Relaxed structures from a DFT study of interstitial H in amorphous Ga-Zn oxide (Ga:Zn = 2:1)

They can include metastable forms and reference structures, such as a clean host or a free molecule. Learned potentials proposed many of the starting structures, and made any amorphous part.

A periodic cell (Ga48HO96Zn24, charge +1), relaxed in HSE06:
169
Lattice="12.8389 0 0 0 12.8389 0 0 0 12.8389" pbc="T T T"
O 1.415 4.043 0.081
Zn 9.257 7.828 0.064
O 11.236 10.773 0.229
Ga 12.43 3.942 0.28
Zn 4.411 8.222 0.27
O 11.833 2.175 0.398
O 0.703 12.54 0.422
O 5.239 12.309 0.528
O 5.81 9.578 0.643
O 4.758 6.354 0.675
O 6.886 4.632 0.82
Ga 10.069 1.406 0.879
Zn 3.339 11.449 0.911
O 9.228 12.511 0.919
Zn 2.728 2.862 0.987
Ga 7.245 2.876 1.337
Ga 11.87 6.67 1.347
O 7.683 7.639 1.274
O 3.111 9.223 1.348
O 10.731 8.087 1.424
Ga 1.351 8.783 1.436
Ga 12.796 0.984 1.481
O 9.028 2.716 1.67
O 11.655 4.867 1.72
Ga 11.319 9.817 1.785
Ga 7.332 5.995 2.005
O 0.695 7.13 2.066
Ga 6.935 9.129 2.051
O 1.312 1.984 2.164
O 3.886 3.888 2.249
Ga 4.33 5.697 2.306
O 11.197 0.781 2.421
O 0.276 10.011 2.37
O 7.411 10.896 2.37
Zn 5.797 12.015 2.463
Zn 10.097 4.064 2.641
Ga 8.986 11.798 2.619
O 8.937 5.63 2.809
O 3.848 11.59 2.787
O 6.403 2.416 2.938
Zn 3.938 9.601 3.119
O 10.242 10.551 3.056
O 5.941 5.912 3.204
O 3.132 6.617 3.307
Ga 1.413 6.017 3.362
O 5.698 8.926 3.47
Ga 4.773 3.01 3.623
O 8.741 0.391 3.803
Ga 1.723 2.48 3.841
O 1.249 4.318 3.994
Ga 0.965 10.656 4.01
Ga 10.448 1.276 4.059
O 3.438 1.753 4.06
O 8.35 8.401 4.112
O 5.697 0.072 4.164
Ga 9.174 6.745 4.235
Ga 7.111 1.225 4.294
O 10.186 3.052 4.282
O 2.411 9.5 4.259
O 1.626 12.359 4.336
Ga 3.602 12.706 4.3
O 10.84 7.488 4.444
Zn 10.251 9.455 4.688
Ga 6.797 8.832 4.947
Zn 5.341 5.925 5.034
O 0.869 6.759 4.978
O 4.938 4.027 5.133
Zn 2.544 7.758 5.085
O 12.422 10.257 5.154
O 11.345 0.456 5.382
O 0.762 2.309 5.385
Zn 8.864 3.582 5.584
O 8.712 5.607 5.632
Ga 12.021 6.806 5.62
Zn 0.4 0.415 5.681
O 7.325 2.35 5.695
Ga 0.563 4.095 5.785
H 2.132 9.655 5.884
O 6.792 10.296 6.035
O 3.861 6.788 6.094
O 6.454 7.317 6.061
O 3.913 12.126 6.101
O 11.81 5.038 6.184
O 9.896 10.353 6.319
Zn 10.662 12.007 6.497
Zn 5.755 3.192 6.634
O 1.756 9.14 6.638
Ga 12.756 9.577 6.787
Ga 5.372 11.162 6.837
Ga 7.943 6.564 6.998
O 1.732 4.483 7.146
O 11.928 7.931 7.099
Ga 3.182 5.638 7.325
Zn 5.041 7.947 7.293
O 8.903 8.061 7.342
Zn 8.32 10.011 7.295
O 1.191 0.048 7.392
O 9.538 3.372 7.44
Ga 3.008 0.044 7.547
O 4.49 9.709 7.505
Ga 10.868 4.555 7.807
O 3.778 1.611 7.986
O 4.346 4.381 7.951
Ga 10.486 7.803 8.246
Zn 2.672 9.741 8.173
O 5.924 12.316 8.161
O 0.019 10.468 8.331
O 6.501 2.954 8.437
O 7.494 5.57 8.427
O 10.971 12.274 8.367
Zn 2.874 3.163 8.537
O 2.275 6.58 8.623
Ga 8.315 2.862 8.718
O 12.386 4.079 8.667
Zn 5.501 1.318 8.829
O 10.207 6.04 8.792
Ga 0.855 5.389 9.015
O 4.923 6.98 8.959
O 2.78 11.617 9.014
Zn 5.803 4.815 9.111
O 7.823 10.487 9.115
Ga 0.871 12.161 9.112
O 8.385 1.128 9.416
O 10.44 9.146 9.526
Ga 11.371 10.79 9.506
Ga 10.078 0.433 9.607
Zn 0.096 2.469 9.661
O 11.081 1.938 9.837
Ga 6.582 11.726 9.795
O 12.643 6.671 9.895
O 1.175 0.951 10.047
O 1.8 3.992 9.952
Ga 8.523 5.842 10.04
Ga 3.341 7.4 10.04
O 7.82 7.76 10.05
O 2.603 9.109 9.98
O 8.849 3.942 10.175
Ga 8.701 9.366 10.26
Ga 6.098 7.388 10.357
O 5.72 0.649 10.623
Ga 3.456 10.649 10.566
O 12.825 11.335 10.594
O 5.286 10.714 10.742
O 10.131 11.751 10.678
O 6.483 5.593 10.885
Ga 10.197 3.001 11.039
Ga 11.342 6.014 11.039
O 4.709 8.04 11.256
Zn 7.658 1.071 11.401
O 2.394 6.524 11.384
Zn 0.775 7.657 11.407
O 11.482 4.206 11.519
O 9.616 6.459 11.483
Ga 2.486 4.699 11.556
O 7.561 11.836 11.577
Zn 1.891 0.476 11.761
O 4.177 4.064 11.791
O 9.41 1.682 11.998
O 2.672 11.451 11.977
O 8.863 9.568 12.077
Ga 5.016 1.054 12.314
Ga 9.5 11.319 12.334
Ga 5.54 5.062 12.407
Ga 0.132 10.991 12.378
Ga 6.136 10.988 12.408
O 12.385 6.515 12.469
O 0.707 9.21 12.598
O 3.3 1.434 12.685
O 6.521 1.996 12.776

A periodic cell (Ga48HO96Zn24, charge +1), relaxed in r2SCAN:
169
Lattice="12.8389 0 0 0 12.8389 0 0 0 12.8389" pbc="T T T"
O 1.442 4.009 0.028
Zn 9.301 7.788 0.035
Ga 6.555 11.007 0.085
Zn 4.445 8.196 0.187
O 11.276 10.733 0.164
Ga 12.46 3.971 0.275
O 11.825 2.209 0.41
O 0.638 12.585 0.415
O 4.733 6.311 0.526
O 5.914 9.417 0.63
O 5.238 12.224 0.603
Ga 10.083 1.439 0.841
O 6.873 4.54 0.759
O 9.259 12.531 0.844
Zn 2.755 2.824 0.919
Zn 3.387 11.344 0.878
O 7.717 7.53 1.167
O 3.184 9.264 1.23
Ga 7.229 2.795 1.317
Ga 11.954 6.665 1.396
O 10.759 8.047 1.399
Ga 12.777 1.005 1.506
O 9.013 2.698 1.674
O 11.678 4.856 1.739
Ga 1.415 8.861 1.672
Ga 11.295 9.8 1.738
Ga 7.38 5.9 1.923
O 7.381 10.927 2.021
O 1.313 2.014 2.139
Ga 7.009 8.96 2.121
O 3.917 3.834 2.164
Ga 4.365 5.643 2.171
O 0.747 7.148 2.153
O 11.166 0.775 2.422
O 0.18 10.137 2.354
Ga 8.967 11.824 2.536
Zn 10.132 4.039 2.631
Zn 5.726 11.966 2.597
O 8.982 5.608 2.761
O 3.798 11.545 2.843
O 6.365 2.342 2.911
O 10.131 10.5 2.98
O 5.969 5.907 3.096
Zn 3.903 9.524 3.08
O 3.305 6.572 3.302
Ga 1.559 6.107 3.46
O 5.67 9.03 3.472
Ga 4.75 2.994 3.595
O 2.133 9.222 3.739
O 8.698 0.363 3.769
Ga 1.724 2.523 3.812
O 8.159 8.39 3.853
O 1.331 4.37 4
Ga 10.41 1.266 4.055
O 3.417 1.732 4.069
Ga 9.137 6.805 4.134
Ga 0.912 10.615 4.052
O 5.699 0.018 4.261
Ga 7.085 1.214 4.305
O 10.148 3.042 4.278
Ga 3.526 12.679 4.336
O 10.772 7.59 4.438
O 1.587 12.305 4.397
Zn 10.394 9.593 4.709
Zn 5.107 6.025 4.84
Ga 6.75 8.842 4.953
O 4.886 4.079 5.06
O 0.88 6.778 5.055
O 12.303 10.252 5.147
O 0.676 2.329 5.302
Zn 2.376 8.06 5.308
O 11.301 0.438 5.377
Zn 8.81 3.637 5.53
O 8.702 5.661 5.552
Ga 11.984 6.847 5.573
Zn 0.354 0.44 5.664
O 7.281 2.394 5.67
Ga 0.541 4.122 5.736
O 3.763 6.888 6.04
O 6.383 7.309 5.993
O 6.74 10.309 6.03
O 11.773 5.062 6.109
O 3.863 12.118 6.135
O 9.753 10.429 6.297
O 1.751 9.378 6.5
Zn 10.642 12.014 6.539
Zn 5.697 3.255 6.586
Ga 12.818 9.59 6.778
Ga 7.879 6.565 6.92
Ga 5.324 11.161 6.872
O 1.725 4.452 7.104
O 11.895 7.966 7.063
Ga 3.146 5.651 7.229
Zn 5.003 7.959 7.245
O 8.809 8.098 7.265
Zn 8.226 10.047 7.335
O 1.124 0.173 7.398
O 9.506 3.407 7.382
Ga 2.942 0.076 7.547
O 4.511 9.707 7.635
Ga 10.85 4.587 7.734
O 4.336 4.397 7.851
O 3.768 1.622 7.982
Ga 10.413 7.872 8.148
Zn 2.613 9.761 8.079
O 5.9 12.284 8.208
O 12.815 10.497 8.322
O 6.476 2.941 8.406
O 7.476 5.579 8.377
O 11.05 12.335 8.38
Zn 2.843 3.182 8.464
O 2.251 6.607 8.539
O 12.359 4.145 8.637
Ga 8.3 2.885 8.676
O 10.194 6.096 8.688
Zn 5.503 1.292 8.804
O 4.9 6.95 8.906
Zn 5.788 4.775 9.047
Ga 0.839 5.441 8.989
O 2.673 11.655 8.994
Ga 0.752 12.228 9.086
O 7.678 10.415 9.175
O 8.378 1.156 9.4
O 10.374 9.17 9.478
Ga 11.36 10.784 9.515
Ga 10.086 0.478 9.585
Zn 0.099 2.546 9.646
O 11.079 1.991 9.79
O 1.795 4.025 9.899
Ga 8.635 5.871 9.927
O 12.704 6.72 9.947
Ga 3.331 7.433 9.933
O 2.517 9.104 9.931
Ga 6.456 11.666 9.897
O 1.111 0.99 10.065
O 8.861 3.982 10.123
O 7.849 7.701 10.051
Ga 6.119 7.279 10.284
Ga 8.665 9.35 10.283
Ga 3.214 10.707 10.533
O 5.664 0.544 10.609
O 12.81 11.325 10.613
O 10.072 11.755 10.614
O 6.405 5.512 10.824
H 5.146 9.596 10.848
O 5.083 10.625 10.757
Ga 10.203 3.045 11.008
Ga 11.434 6.038 11.085
O 4.814 8.2 11.129
O 2.516 6.532 11.342
Zn 7.671 1.047 11.357
O 9.693 6.47 11.437
O 11.523 4.209 11.491
Ga 2.506 4.69 11.511
Zn 0.884 7.662 11.522
O 7.526 11.811 11.609
Zn 1.799 0.522 11.785
O 4.143 3.928 11.797
O 9.405 1.72 11.96
O 2.495 11.43 12.009
O 8.865 9.571 12.101
Ga 5.011 0.933 12.327
Ga 5.522 4.949 12.347
Ga 9.613 11.301 12.309
Ga 0.248 10.957 12.4
O 12.516 6.424 12.529
O 3.298 1.313 12.717
O 0.743 9.169 12.736
O 6.524 1.893 12.751

A periodic cell (Ga48HO96Zn24, charge +1), relaxed in HSE06:
169
Lattice="12.8389 0 0 0 12.8389 0 0 0 12.8389" pbc="T T T"
O 1.424 4.001 0.022
Zn 9.302 7.793 0.042
Ga 6.578 11.011 0.113
Zn 4.465 8.2 0.191
O 11.286 10.719 0.167
Ga 12.45 3.965 0.284
O 11.816 2.209 0.413
O 0.623 12.582 0.398
O 4.726 6.313 0.541
O 5.935 9.418 0.635
O 5.245 12.214 0.607
Ga 10.079 1.441 0.841
O 6.857 4.54 0.766
O 9.274 12.523 0.839
Zn 2.77 2.827 0.894
Zn 3.4 11.337 0.871
O 7.723 7.528 1.181
O 3.188 9.267 1.234
Ga 7.223 2.796 1.316
Ga 11.967 6.665 1.399
O 10.774 8.044 1.398
Ga 12.777 1.003 1.493
O 9.007 2.7 1.665
O 11.674 4.862 1.736
Ga 1.423 8.861 1.669
Ga 11.307 9.794 1.741
Ga 7.371 5.9 1.927
O 7.391 10.931 2.022
O 1.316 2.002 2.126
Ga 7.013 8.958 2.132
O 3.916 3.829 2.173
Ga 4.362 5.634 2.178
O 0.758 7.148 2.15
O 11.17 0.779 2.413
O 0.189 10.125 2.357
Ga 8.98 11.825 2.532
Zn 10.12 4.044 2.627
Zn 5.729 11.965 2.612
O 8.963 5.605 2.774
O 6.367 2.342 2.909
O 3.804 11.554 2.851
O 10.136 10.496 2.971
O 5.961 5.915 3.094
Zn 3.903 9.538 3.081
O 3.3 6.55 3.31
Ga 1.556 6.103 3.457
O 5.675 9.049 3.474
Ga 4.751 2.983 3.593
O 2.142 9.22 3.749
O 8.709 0.364 3.757
Ga 1.722 2.526 3.792
O 8.148 8.385 3.855
Ga 10.421 1.264 4.047
O 1.319 4.367 3.985
O 3.41 1.731 4.062
Ga 9.128 6.807 4.139
Ga 0.916 10.604 4.052
O 5.713 0.033 4.263
Ga 7.1 1.218 4.298
O 10.153 3.036 4.268
Ga 3.513 12.682 4.338
O 1.589 12.289 4.403
O 10.76 7.585 4.452
Zn 10.407 9.605 4.713
Zn 5.098 6.016 4.84
O 0.868 6.769 5.042
Ga 6.748 8.849 4.954
O 4.902 4.066 5.052
O 12.317 10.235 5.143
O 0.674 2.331 5.279
Zn 2.36 8.046 5.314
O 11.303 0.429 5.365
Zn 8.834 3.637 5.535
O 8.696 5.67 5.558
Ga 11.979 6.845 5.574
Zn 0.358 0.447 5.662
O 7.303 2.394 5.659
Ga 0.548 4.118 5.725
O 3.758 6.878 6.045
O 6.383 7.318 5.991
O 6.742 10.317 6.024
O 11.787 5.061 6.112
O 3.873 12.139 6.136
O 9.749 10.447 6.29
O 1.736 9.345 6.522
Zn 5.721 3.249 6.573
Zn 10.617 12.042 6.554
Ga 12.813 9.588 6.78
Ga 7.877 6.577 6.92
Ga 5.332 11.174 6.864
O 1.746 4.429 7.079
O 11.884 7.971 7.057
Ga 3.144 5.643 7.231
Zn 4.997 7.952 7.242
O 8.799 8.107 7.279
Zn 8.224 10.059 7.332
O 1.133 0.181 7.398
O 9.516 3.423 7.395
Ga 2.945 0.081 7.551
O 4.513 9.712 7.589
Ga 10.865 4.595 7.735
O 4.345 4.401 7.847
O 3.772 1.61 8.016
Ga 10.408 7.887 8.141
Zn 2.636 9.77 8.064
O 5.911 12.277 8.212
O 12.779 10.536 8.294
O 6.489 2.941 8.396
Zn 2.849 3.189 8.441
O 7.474 5.605 8.385
O 11.011 12.354 8.39
O 2.248 6.585 8.542
O 12.371 4.154 8.635
Ga 8.309 2.897 8.682
O 10.196 6.109 8.667
Zn 5.518 1.286 8.811
O 4.891 6.963 8.907
Zn 5.799 4.768 9.039
Ga 0.842 5.439 9.016
O 2.666 11.648 8.985
Ga 0.753 12.222 9.076
O 7.679 10.413 9.183
O 8.382 1.178 9.412
O 10.364 9.186 9.468
Ga 11.345 10.803 9.509
Ga 10.082 0.498 9.607
Zn 0.09 2.538 9.647
O 11.067 2.012 9.803
O 1.799 4.019 9.9
Ga 8.658 5.891 9.908
Ga 3.329 7.429 9.931
O 2.522 9.096 9.913
Ga 6.449 11.652 9.904
O 12.7 6.712 9.959
O 1.091 0.974 10.064
O 8.858 4.003 10.123
O 7.836 7.694 10.076
Ga 6.106 7.264 10.289
Ga 8.659 9.341 10.283
Ga 3.2 10.698 10.525
O 5.672 0.533 10.615
O 12.813 11.301 10.598
O 10.085 11.778 10.632
O 5.064 10.614 10.728
O 6.347 5.499 10.827
H 5.133 9.596 10.837
Ga 10.187 3.061 11.017
Ga 11.438 6.041 11.104
O 4.81 8.196 11.129
O 2.512 6.522 11.328
Zn 7.671 1.035 11.367
O 9.703 6.489 11.422
O 11.502 4.218 11.513
Ga 2.49 4.685 11.515
Zn 0.886 7.66 11.526
O 7.517 11.797 11.612
Zn 1.802 0.509 11.778
O 4.108 3.921 11.868
O 9.401 1.731 11.965
O 2.495 11.42 12.003
O 8.882 9.572 12.092
Ga 5.017 0.917 12.329
Ga 9.633 11.291 12.312
Ga 5.498 4.95 12.362
Ga 0.247 10.952 12.388
O 12.522 6.43 12.535
O 3.306 1.297 12.706
O 0.756 9.173 12.737
O 6.521 1.879 12.762

A periodic cell (Ga48HO96Zn24, charge +1), relaxed in r2SCAN:
169
Lattice="12.8389 0 0 0 12.8389 0 0 0 12.8389" pbc="T T T"
O 1.441 3.976 0.043
Zn 9.249 7.846 0.082
O 11.19 10.716 0.226
Ga 12.457 3.922 0.313
O 11.881 2.132 0.375
O 0.789 12.448 0.421
Zn 4.554 8.14 0.455
O 5.317 12.251 0.546
O 4.695 6.246 0.566
O 5.917 9.518 0.724
O 6.923 4.579 0.758
Ga 10.114 1.41 0.885
Zn 2.771 2.746 0.885
Zn 3.389 11.406 0.883
O 9.265 12.529 0.955
O 7.665 7.573 1.213
Ga 7.257 2.825 1.321
O 3.179 9.25 1.273
Ga 0.007 0.922 1.459
Ga 11.915 6.655 1.462
O 10.716 8.046 1.464
O 9.05 2.715 1.661
Ga 1.421 8.844 1.692
O 11.686 4.827 1.768
Ga 11.272 9.791 1.814
Ga 7.391 5.928 1.966
O 1.38 1.93 2.095
O 3.909 3.766 2.166
Ga 4.361 5.565 2.212
O 0.728 7.146 2.188
Ga 7.051 9.044 2.189
O 11.249 0.793 2.447
O 0.187 10.107 2.377
O 7.442 10.875 2.385
Zn 5.82 11.957 2.493
Zn 10.125 4.042 2.673
Ga 8.992 11.808 2.657
O 9.008 5.64 2.787
O 3.858 11.556 2.787
O 6.413 2.409 2.932
O 5.973 5.823 3.122
Zn 3.934 9.561 3.104
O 10.226 10.542 3.111
O 3.315 6.534 3.319
Ga 1.565 6.111 3.487
O 5.651 8.916 3.505
Ga 4.775 2.994 3.627
O 8.736 0.413 3.819
Ga 1.735 2.53 3.755
O 2.178 9.222 3.792
O 1.282 4.362 3.947
O 8.189 8.379 3.92
Ga 10.456 1.27 4.086
O 3.421 1.752 4.091
Ga 0.954 10.607 4.053
O 5.697 0.07 4.165
Ga 9.175 6.819 4.184
Ga 7.105 1.24 4.309
O 10.162 3.044 4.316
O 1.647 12.295 4.334
Ga 3.616 12.701 4.268
O 10.816 7.601 4.493
Zn 10.497 9.621 4.814
Zn 5.134 6.049 4.859
Ga 6.758 8.843 4.975
O 4.864 4.094 5.092
O 0.929 6.773 5.104
O 0.579 2.288 5.156
O 12.419 10.215 5.214
O 11.302 0.39 5.404
Zn 2.405 8.086 5.36
Zn 0.367 0.399 5.531
Zn 8.811 3.633 5.564
O 8.721 5.667 5.593
Ga 12.027 6.842 5.619
O 7.266 2.409 5.694
Ga 0.485 4.055 5.681
O 6.388 7.326 6.044
O 6.807 10.352 6
O 11.773 5.053 6.118
O 3.777 6.881 6.073
O 3.905 12.119 6.072
O 9.938 10.433 6.452
Zn 5.695 3.291 6.62
O 1.853 9.341 6.652
Zn 10.784 12.043 6.714
Ga 5.382 11.198 6.843
O 1.794 4.255 6.945
Ga 0.073 9.547 6.851
Ga 7.899 6.593 6.952
Ga 3.064 5.569 7.118
O 11.944 7.943 7.124
O 1.108 0.161 7.291
Zn 4.988 7.947 7.292
O 8.842 8.12 7.294
Zn 8.29 10.075 7.292
Ga 2.92 0.158 7.379
O 9.502 3.424 7.422
O 4.628 9.743 7.661
Ga 10.832 4.621 7.76
O 3.776 1.654 7.911
O 4.312 4.451 7.897
O 5.953 12.359 8.146
Ga 10.441 7.875 8.19
Zn 2.759 9.874 8.176
O 6.471 2.997 8.442
Zn 2.812 3.19 8.412
O 7.445 5.621 8.403
O 2.129 6.498 8.446
O 12.821 10.498 8.366
O 11.308 12.454 8.538
O 12.361 4.157 8.626
Ga 8.295 2.902 8.715
O 10.153 6.107 8.732
Zn 5.492 1.341 8.777
O 2.738 11.783 8.87
O 4.83 7.033 9.015
Ga 0.565 12.311 8.982
Zn 5.751 4.88 9.079
Ga 0.753 5.443 9.111
O 7.874 10.576 9.118
O 8.455 1.165 9.411
O 10.399 9.15 9.549
Ga 11.403 10.74 9.632
Ga 10.17 0.52 9.712
Zn 0.134 2.556 9.71
H 3.238 12.036 9.659
Ga 3.156 7.293 9.839
Ga 6.584 11.756 9.802
O 11.115 2.068 9.867
O 1.749 3.961 9.904
O 2.563 9.047 9.907
O 1.123 0.935 10.032
Ga 8.502 5.921 9.986
O 12.619 6.743 10.005
O 7.705 7.814 10.056
O 8.803 4.009 10.182
Ga 8.649 9.386 10.269
Ga 5.973 7.478 10.431
O 5.734 0.601 10.57
O 0.025 11.302 10.668
O 10.147 11.772 10.681
O 5.484 10.598 10.802
O 6.381 5.669 10.867
Ga 3.753 9.936 11.004
Ga 10.163 3.089 11.059
Ga 11.331 6.079 11.151
O 2.373 6.428 11.258
O 4.555 8.204 11.346
Zn 7.686 1.097 11.38
Ga 2.505 4.606 11.514
O 9.588 6.534 11.452
O 11.462 4.258 11.58
Zn 0.826 7.639 11.581
O 7.636 11.903 11.632
Zn 1.897 0.285 11.678
O 4.184 3.933 11.747
O 2.903 11.3 11.873
O 9.446 1.69 11.983
O 8.806 9.588 12.094
Ga 5.044 0.948 12.292
Ga 9.48 11.345 12.345
Ga 5.552 4.948 12.359
Ga 0.116 10.894 12.442
Ga 6.308 10.927 12.493
O 3.3 1.28 12.608
O 12.423 6.487 12.575
O 6.511 1.983 12.733
O 0.766 9.169 12.75

A periodic cell (Ga48HO96Zn24, charge +1), relaxed in HSE06:
169
Lattice="12.8389 0 0 0 12.8389 0 0 0 12.8389" pbc="T T T"
O 1.419 3.974 0.039
Zn 9.249 7.846 0.083
O 11.191 10.703 0.223
Ga 12.445 3.92 0.323
O 11.87 2.137 0.383
O 0.763 12.45 0.402
Zn 4.558 8.147 0.456
O 5.324 12.242 0.548
O 4.692 6.254 0.586
O 5.932 9.516 0.723
O 6.904 4.58 0.765
Ga 10.11 1.41 0.885
Zn 2.785 2.754 0.86
Zn 3.407 11.404 0.878
O 9.283 12.522 0.949
O 7.673 7.574 1.228
Ga 7.25 2.828 1.319
O 3.177 9.255 1.278
Ga 0.006 0.927 1.448
Ga 11.928 6.659 1.46
O 10.73 8.044 1.459
O 9.043 2.716 1.651
Ga 1.421 8.849 1.685
O 11.682 4.839 1.766
Ga 11.28 9.788 1.811
Ga 7.38 5.93 1.968
O 1.381 1.929 2.082
O 3.908 3.768 2.178
Ga 4.358 5.562 2.223
O 0.737 7.149 2.182
Ga 7.053 9.047 2.196
O 11.253 0.797 2.44
O 0.192 10.1 2.38
O 7.451 10.875 2.381
Zn 5.826 11.95 2.506
Ga 9 11.805 2.648
Zn 10.112 4.047 2.666
O 8.988 5.638 2.798
O 3.865 11.564 2.794
O 6.415 2.41 2.93
O 5.966 5.832 3.123
Zn 3.929 9.573 3.107
O 10.229 10.537 3.099
O 3.309 6.521 3.327
Ga 1.562 6.111 3.482
O 5.653 8.935 3.506
Ga 4.777 2.986 3.623
Ga 1.738 2.535 3.735
O 8.744 0.411 3.805
O 2.183 9.226 3.806
O 1.28 4.364 3.936
O 8.177 8.375 3.924
Ga 10.463 1.266 4.079
O 3.418 1.752 4.081
Ga 0.958 10.602 4.053
O 5.704 0.086 4.164
Ga 9.165 6.821 4.186
Ga 7.118 1.241 4.298
O 10.166 3.037 4.302
O 1.651 12.284 4.339
Ga 3.612 12.706 4.27
O 10.802 7.596 4.503
Zn 10.505 9.635 4.815
Zn 5.128 6.041 4.865
Ga 6.752 8.849 4.975
O 0.594 2.297 5.142
O 4.884 4.082 5.087
O 0.912 6.768 5.088
O 12.429 10.203 5.211
O 11.307 0.39 5.396
Zn 2.389 8.074 5.366
Zn 0.375 0.414 5.529
Zn 8.833 3.633 5.566
O 8.715 5.676 5.597
Ga 12.02 6.838 5.614
O 7.289 2.404 5.681
Ga 0.5 4.058 5.672
O 6.386 7.335 6.043
O 6.799 10.354 6
O 11.787 5.051 6.119
O 3.773 6.875 6.078
O 3.912 12.144 6.078
O 9.929 10.459 6.443
Zn 5.725 3.28 6.605
O 1.834 9.303 6.678
Zn 10.774 12.067 6.724
Ga 5.382 11.207 6.841
O 1.806 4.256 6.933
Ga 7.895 6.604 6.948
Ga 0.065 9.541 6.851
Ga 3.072 5.568 7.128
O 11.93 7.945 7.113
O 1.112 0.175 7.292
Zn 4.984 7.951 7.29
O 8.83 8.128 7.304
Zn 8.287 10.089 7.287
Ga 2.92 0.163 7.391
O 9.513 3.434 7.428
O 4.617 9.75 7.63
Ga 10.847 4.623 7.757
O 3.776 1.642 7.948
O 4.32 4.453 7.899
Ga 10.434 7.887 8.178
Zn 2.761 9.877 8.171
O 5.965 12.349 8.151
O 12.782 10.524 8.337
O 6.488 2.99 8.43
Zn 2.822 3.198 8.401
O 7.449 5.64 8.406
O 2.131 6.484 8.452
O 11.301 12.477 8.547
O 12.369 4.161 8.626
Ga 8.308 2.905 8.716
O 10.158 6.115 8.708
Zn 5.504 1.333 8.785
O 2.72 11.777 8.863
O 4.824 7.047 9.013
Ga 0.546 12.316 8.969
Zn 5.769 4.864 9.074
Ga 0.757 5.438 9.12
O 7.867 10.56 9.127
O 8.47 1.179 9.417
O 10.39 9.157 9.536
Ga 11.39 10.748 9.626
Ga 10.177 0.535 9.729
Zn 0.133 2.553 9.716
H 3.198 12.011 9.665
Ga 3.156 7.292 9.832
Ga 6.583 11.744 9.806
O 11.113 2.084 9.885
O 1.752 3.961 9.907
O 2.579 9.043 9.903
O 1.106 0.921 10.032
Ga 8.542 5.934 9.955
O 12.623 6.73 10.012
O 7.699 7.791 10.084
O 8.809 4.023 10.175
Ga 8.642 9.366 10.266
Ga 5.964 7.449 10.434
O 5.749 0.593 10.578
O 0.021 11.274 10.652
O 10.154 11.785 10.686
O 5.484 10.6 10.808
O 6.316 5.644 10.87
Ga 3.761 9.929 11.002
Ga 10.154 3.1 11.066
Ga 11.343 6.08 11.164
O 2.381 6.427 11.252
O 4.564 8.207 11.35
Zn 7.689 1.085 11.39
O 9.605 6.544 11.436
Ga 2.484 4.61 11.521
O 11.444 4.266 11.601
Zn 0.832 7.64 11.581
O 7.64 11.889 11.637
Zn 1.899 0.276 11.677
O 4.136 3.919 11.84
O 2.913 11.291 11.866
O 9.443 1.7 11.986
O 8.82 9.583 12.082
Ga 5.05 0.934 12.295
Ga 9.486 11.336 12.339
Ga 5.521 4.947 12.378
Ga 0.106 10.892 12.429
Ga 6.309 10.924 12.493
O 3.309 1.259 12.61
O 12.433 6.493 12.578
O 6.51 1.969 12.744
O 0.771 9.175 12.748
